Relaxed structures from a DFT study of SiI adsorbed on Ni/Si-terminated NiSi(010) (axes b < a < c)

They can include metastable forms and reference structures, such as a clean host or a free molecule. Learned potentials proposed many of the starting structures, and made any amorphous part.

A slab (INi40Si41), relaxed in rev-vdW-DF2 with the first 32 atoms held:
82
Lattice="11.2008 0 0 -5.6004 10.3126 0 0 0 22.5" pbc="T T F"
Ni 1.742 0.04 6
Ni 7.342 0.04 6
Si -0.473 0.931 6
Si 5.128 0.931 6
Ni 1.058 2.618 6
Ni 6.659 2.618 6
Si 3.273 3.509 6
Si 8.873 3.509 6
Ni 1.742 5.196 6
Ni 7.343 5.196 6
Si -0.473 6.087 6
Si 5.128 6.087 6
Ni 1.058 7.774 6
Ni 6.659 7.774 6
Si -2.328 8.666 6
Si 3.273 8.666 6
Si 2.328 1.647 7.682
Si 7.928 1.647 7.682
Ni -1.058 2.538 7.682
Ni 4.542 2.538 7.682
Si 0.473 4.225 7.682
Si 6.073 4.225 7.682
Ni -1.742 5.117 7.682
Ni 3.858 5.117 7.682
Si -3.273 6.803 7.682
Si 2.328 6.803 7.682
Ni -1.058 7.695 7.682
Ni 4.542 7.695 7.682
Si 0.473 9.382 7.682
Si 6.073 9.382 7.682
Ni -1.742 10.273 7.682
Ni 3.858 10.273 7.682
Si 3.263 3.52 9.345
Si 8.857 3.515 9.341
Ni 1.748 5.211 9.349
Si -0.456 6.099 9.338
Ni 6.646 7.787 9.344
Si -2.336 8.684 9.343
Ni 1.743 0.051 9.362
Ni 7.354 0.054 9.362
Si -0.467 0.93 9.351
Si 5.145 0.932 9.352
Ni 1.059 2.623 9.353
Ni 6.67 2.631 9.389
Ni 7.333 5.208 9.358
Si 5.11 6.095 9.364
Ni 1.062 7.789 9.378
Si 3.261 8.674 9.353
Si 2.346 1.648 11.041
Ni -1.069 2.533 11
Ni 4.539 2.542 11.008
Si 0.451 4.219 10.988
Si 6.03 4.249 11.031
Ni -1.728 5.125 10.995
Si -3.258 6.816 11.009
Ni -1.073 7.717 11.002
Ni 4.493 7.698 11.031
Si 6.058 9.36 11.025
Ni 3.878 10.281 11.049
Si 7.972 1.66 11.074
Ni 3.831 5.112 11.06
Si 2.279 6.744 11.106
Si 0.484 9.387 11.051
Ni -1.699 10.281 11.051
Ni 7.298 5.281 12.537
Ni 1.766 0.047 12.553
Ni 7.35 0.088 12.601
Ni 6.688 2.705 12.561
Ni 1.023 7.797 12.6
Ni 6.661 7.803 12.562
Si -0.344 0.85 12.67
Si 5.234 0.962 12.669
Ni 1.039 2.641 12.656
Si 3.204 3.452 12.665
Si 8.82 3.61 12.732
Ni 1.612 5.12 12.684
Si -0.517 6.142 12.715
Si 5.167 6.094 12.683
Si -2.399 8.615 12.685
Si 3.167 8.634 12.671
Si -0.317 3.985 13.913
I -0.143 3.966 16.383

A slab (INi40Si41), relaxed in rev-vdW-DF2 with the first 32 atoms held:
82
Lattice="11.2008 0 0 -5.6004 10.3126 0 0 0 22.5" pbc="T T F"
Ni 1.742 0.04 6
Ni 7.342 0.04 6
Si -0.473 0.931 6
Si 5.128 0.931 6
Ni 1.058 2.618 6
Ni 6.659 2.618 6
Si 3.273 3.509 6
Si 8.873 3.509 6
Ni 1.742 5.196 6
Ni 7.343 5.196 6
Si -0.473 6.087 6
Si 5.128 6.087 6
Ni 1.058 7.774 6
Ni 6.659 7.774 6
Si -2.328 8.666 6
Si 3.273 8.666 6
Si 2.328 1.647 7.682
Si 7.928 1.647 7.682
Ni -1.058 2.538 7.682
Ni 4.542 2.538 7.682
Si 0.473 4.225 7.682
Si 6.073 4.225 7.682
Ni -1.742 5.117 7.682
Ni 3.858 5.117 7.682
Si -3.273 6.803 7.682
Si 2.328 6.803 7.682
Ni -1.058 7.695 7.682
Ni 4.542 7.695 7.682
Si 0.473 9.382 7.682
Si 6.073 9.382 7.682
Ni -1.742 10.273 7.682
Ni 3.858 10.273 7.682
Si -0.448 0.935 9.346
Ni 6.652 2.63 9.347
Si 3.269 3.516 9.349
Si 8.852 3.525 9.334
Si -0.474 6.101 9.344
Ni 1.053 7.787 9.346
Si -2.345 8.682 9.347
Si 3.261 8.675 9.34
Ni 7.339 0.049 9.37
Ni 1.751 0.055 9.371
Si 5.131 0.927 9.354
Ni 1.08 2.632 9.391
Ni 1.746 5.205 9.359
Ni 7.334 5.211 9.353
Si 5.131 6.081 9.357
Ni 6.65 7.783 9.356
Si 7.957 1.653 11.017
Ni 4.542 2.519 10.988
Ni -1.061 2.551 10.976
Si 0.428 4.268 11.02
Ni -1.752 5.135 11.019
Ni 3.867 5.111 11.047
Si 2.338 6.798 11.024
Ni -1.099 7.702 11.006
Ni 4.523 7.697 11.004
Si 0.439 9.378 11.025
Si 6.066 9.367 11.04
Ni 3.883 10.273 11.02
Si 2.382 1.662 11.085
Si 6.064 4.201 11.05
Si -3.3 6.783 11.055
Ni -1.721 10.274 11.066
Ni 7.355 0.055 12.516
Ni 1.022 2.697 12.518
Ni 1.729 0.069 12.578
Si -0.385 0.939 12.624
Ni 6.703 2.638 12.619
Si 8.816 3.482 12.622
Ni 7.32 5.208 12.618
Ni 1.678 5.274 12.573
Ni 1.052 7.811 12.553
Ni 6.629 7.79 12.595
Si 3.149 3.555 12.726
Si -0.456 6.105 12.686
Si 5.169 6.061 12.679
Si -2.437 8.614 12.664
Si 3.197 8.629 12.653
Si 5.216 0.811 12.8
Si 4.929 2.805 14.024
I 5.031 2.999 16.486

A slab (INi40Si41), relaxed in rev-vdW-DF2 with the first 32 atoms held:
82
Lattice="11.2008 0 0 -5.6004 10.3126 0 0 0 22.5" pbc="T T F"
Ni 1.742 0.04 6
Ni 7.342 0.04 6
Si -0.473 0.931 6
Si 5.128 0.931 6
Ni 1.058 2.618 6
Ni 6.659 2.618 6
Si 3.273 3.509 6
Si 8.873 3.509 6
Ni 1.742 5.196 6
Ni 7.343 5.196 6
Si -0.473 6.087 6
Si 5.128 6.087 6
Ni 1.058 7.774 6
Ni 6.659 7.774 6
Si -2.328 8.666 6
Si 3.273 8.666 6
Si 2.328 1.647 7.682
Si 7.928 1.647 7.682
Ni -1.058 2.538 7.682
Ni 4.542 2.538 7.682
Si 0.473 4.225 7.682
Si 6.073 4.225 7.682
Ni -1.742 5.117 7.682
Ni 3.858 5.117 7.682
Si -3.273 6.803 7.682
Si 2.328 6.803 7.682
Ni -1.058 7.695 7.682
Ni 4.542 7.695 7.682
Si 0.473 9.382 7.682
Si 6.073 9.382 7.682
Ni -1.742 10.273 7.682
Ni 3.858 10.273 7.682
Si 5.164 0.93 9.334
Si 3.224 3.516 9.322
Si 5.15 6.1 9.315
Ni 1.042 7.786 9.34
Ni 6.657 7.784 9.325
Si -2.347 8.676 9.333
Si 3.254 8.682 9.337
Ni 1.734 0.062 9.382
Ni 7.36 0.061 9.374
Si -0.484 0.955 9.369
Ni 1.038 2.631 9.365
Ni 6.694 2.631 9.387
Si 8.913 3.503 9.396
Ni 1.725 5.208 9.358
Ni 7.365 5.194 9.358
Si -0.469 6.066 9.359
Ni 4.524 2.548 10.927
Ni 3.845 5.155 10.948
Si 6.014 4.275 10.993
Si -3.26 6.794 11.019
Si 2.304 6.815 11.025
Ni -1.069 7.686 10.981
Ni 4.501 7.69 10.983
Si 6.069 9.318 11.003
Si 0.451 9.371 11.022
Ni -1.722 10.275 10.99
Si 2.333 1.681 11.07
Si 7.965 1.657 11.095
Si 0.51 4.188 11.097
Ni -1.707 5.115 11.088
Ni 3.894 10.272 11.06
Ni -1.052 2.527 11.15
Ni 1.822 0.001 12.492
Ni 6.558 2.693 12.498
Ni 7.319 0.061 12.561
Si 5.185 0.906 12.629
Si 3.319 3.53 12.605
Ni 1.795 5.252 12.606
Ni 7.229 5.288 12.57
Ni 1.056 7.825 12.586
Ni 6.66 7.783 12.565
Si -0.257 0.761 12.668
Si 8.667 3.594 12.704
Si -0.379 6.115 12.659
Si 5.092 6.101 12.695
Si -2.364 8.571 12.68
Si 3.193 8.629 12.663
Ni 1.14 2.66 12.76
Si -1.167 2.311 14.089
I 0.792 3.48 15.284

A slab (INi40Si41), relaxed in rev-vdW-DF2 with the first 32 atoms held:
82
Lattice="11.2008 0 0 -5.6004 10.3126 0 0 0 22.5" pbc="T T F"
Ni 1.742 0.04 6
Ni 7.342 0.04 6
Si -0.473 0.931 6
Si 5.128 0.931 6
Ni 1.058 2.618 6
Ni 6.659 2.618 6
Si 3.273 3.509 6
Si 8.873 3.509 6
Ni 1.742 5.196 6
Ni 7.343 5.196 6
Si -0.473 6.087 6
Si 5.128 6.087 6
Ni 1.058 7.774 6
Ni 6.659 7.774 6
Si -2.328 8.666 6
Si 3.273 8.666 6
Si 2.328 1.647 7.682
Si 7.928 1.647 7.682
Ni -1.058 2.538 7.682
Ni 4.542 2.538 7.682
Si 0.473 4.225 7.682
Si 6.073 4.225 7.682
Ni -1.742 5.117 7.682
Ni 3.858 5.117 7.682
Si -3.273 6.803 7.682
Si 2.328 6.803 7.682
Ni -1.058 7.695 7.682
Ni 4.542 7.695 7.682
Si 0.473 9.382 7.682
Si 6.073 9.382 7.682
Ni -1.742 10.273 7.682
Ni 3.858 10.273 7.682
Ni 1.746 0.045 9.326
Ni 7.362 0.047 9.337
Si -0.448 0.943 9.329
Si 5.148 0.95 9.336
Si 8.839 3.505 9.334
Si -0.419 6.096 9.318
Si -2.347 8.678 9.313
Ni 1.069 2.646 9.382
Ni 6.643 2.642 9.372
Si 3.287 3.532 9.37
Ni 1.765 5.206 9.364
Ni 7.309 5.206 9.388
Si 5.091 6.086 9.394
Ni 1.08 7.79 9.357
Ni 6.639 7.777 9.357
Si 3.273 8.642 9.359
Ni -1.723 5.129 10.918
Ni -1.044 7.731 10.944
Si 2.327 1.584 11.006
Si 7.95 1.636 11.02
Ni -1.077 2.535 10.989
Si -3.214 6.854 10.993
Si 0.492 9.396 11.021
Si 6.06 9.371 11.018
Ni -1.703 10.272 10.98
Ni 3.872 10.269 10.975
Ni 4.505 2.536 11.064
Si 6.036 4.232 11.093
Si 0.464 4.261 11.07
Ni 3.853 5.11 11.146
Si 2.289 6.769 11.096
Ni 4.509 7.69 11.093
Ni 0.973 2.582 12.495
Ni 7.447 5.266 12.493
Ni 1.739 0.044 12.566
Ni 7.341 0.09 12.585
Ni 6.682 2.635 12.555
Si 8.816 3.479 12.63
Si -0.529 6.112 12.604
Ni 1.001 7.835 12.602
Ni 6.772 7.866 12.571
Si -0.44 0.837 12.677
Si 5.201 0.893 12.669
Si 3.048 3.347 12.663
Si 5.34 6.166 12.697
Si -2.29 8.678 12.692
Si 3.178 8.696 12.658
Ni 1.651 5.245 12.758
Si 3.963 4.896 14.079
I 2.025 6.1 15.269

A slab (INi40Si41), relaxed in rev-vdW-DF2 with the first 32 atoms held:
82
Lattice="11.2008 0 0 -5.6004 10.3126 0 0 0 22.5" pbc="T T F"
Ni 1.742 0.04 6
Ni 7.342 0.04 6
Si -0.473 0.931 6
Si 5.128 0.931 6
Ni 1.058 2.618 6
Ni 6.659 2.618 6
Si 3.273 3.509 6
Si 8.873 3.509 6
Ni 1.742 5.196 6
Ni 7.343 5.196 6
Si -0.473 6.087 6
Si 5.128 6.087 6
Ni 1.058 7.774 6
Ni 6.659 7.774 6
Si -2.328 8.666 6
Si 3.273 8.666 6
Si 2.328 1.647 7.682
Si 7.928 1.647 7.682
Ni -1.058 2.538 7.682
Ni 4.542 2.538 7.682
Si 0.473 4.225 7.682
Si 6.073 4.225 7.682
Ni -1.742 5.117 7.682
Ni 3.858 5.117 7.682
Si -3.273 6.803 7.682
Si 2.328 6.803 7.682
Ni -1.058 7.695 7.682
Ni 4.542 7.695 7.682
Si 0.473 9.382 7.682
Si 6.073 9.382 7.682
Ni -1.742 10.273 7.682
Ni 3.858 10.273 7.682
Ni 1.753 0.046 9.328
Si -0.446 0.943 9.323
Ni 1.038 2.652 9.325
Si 5.149 6.068 9.349
Si 3.259 8.661 9.338
Ni 7.338 0.036 9.393
Si 5.141 0.925 9.358
Ni 6.657 2.62 9.371
Si 3.267 3.521 9.352
Si 8.879 3.529 9.356
Ni 1.744 5.21 9.382
Ni 7.345 5.201 9.367
Si -0.471 6.121 9.362
Ni 1.053 7.801 9.379
Ni 6.668 7.782 9.35
Si -2.331 8.664 9.351
Si 7.98 1.638 11.005
Si 2.282 1.658 10.969
Ni -1.076 2.539 11.029
Ni 4.508 2.5 11.005
Ni -1.725 5.154 11.043
Si -3.285 6.804 11.047
Si 2.371 6.813 11.033
Ni 4.565 7.68 10.968
Si -5.091 9.392 11.034
Ni -1.756 10.279 10.995
Ni 3.927 10.256 10.96
Si 0.453 4.219 11.051
Si 6.06 4.178 11.054
Ni 3.892 5.103 11.052
Ni -1.077 7.738 11.076
Si 0.419 9.46 11.116
Ni 7.55 0.008 12.525
Ni 1.83 0.117 12.641
Si -0.386 0.861 12.647
Ni 1.028 2.64 12.57
Ni 6.722 2.565 12.593
Ni 1.759 5.235 12.567
Ni 7.322 5.224 12.572
Si -0.339 6.112 12.642
Ni 6.619 7.818 12.589
Ni 1.136 7.857 12.58
Si 3.182 3.487 12.713
Si 8.796 3.515 12.657
Si 5.188 6.065 12.7
Si -2.448 8.591 12.708
Si 3.36 8.576 12.705
Si 3.91 1.21 13.042
Si 6.04 0.77 13.892
I 6.269 0.7 16.352
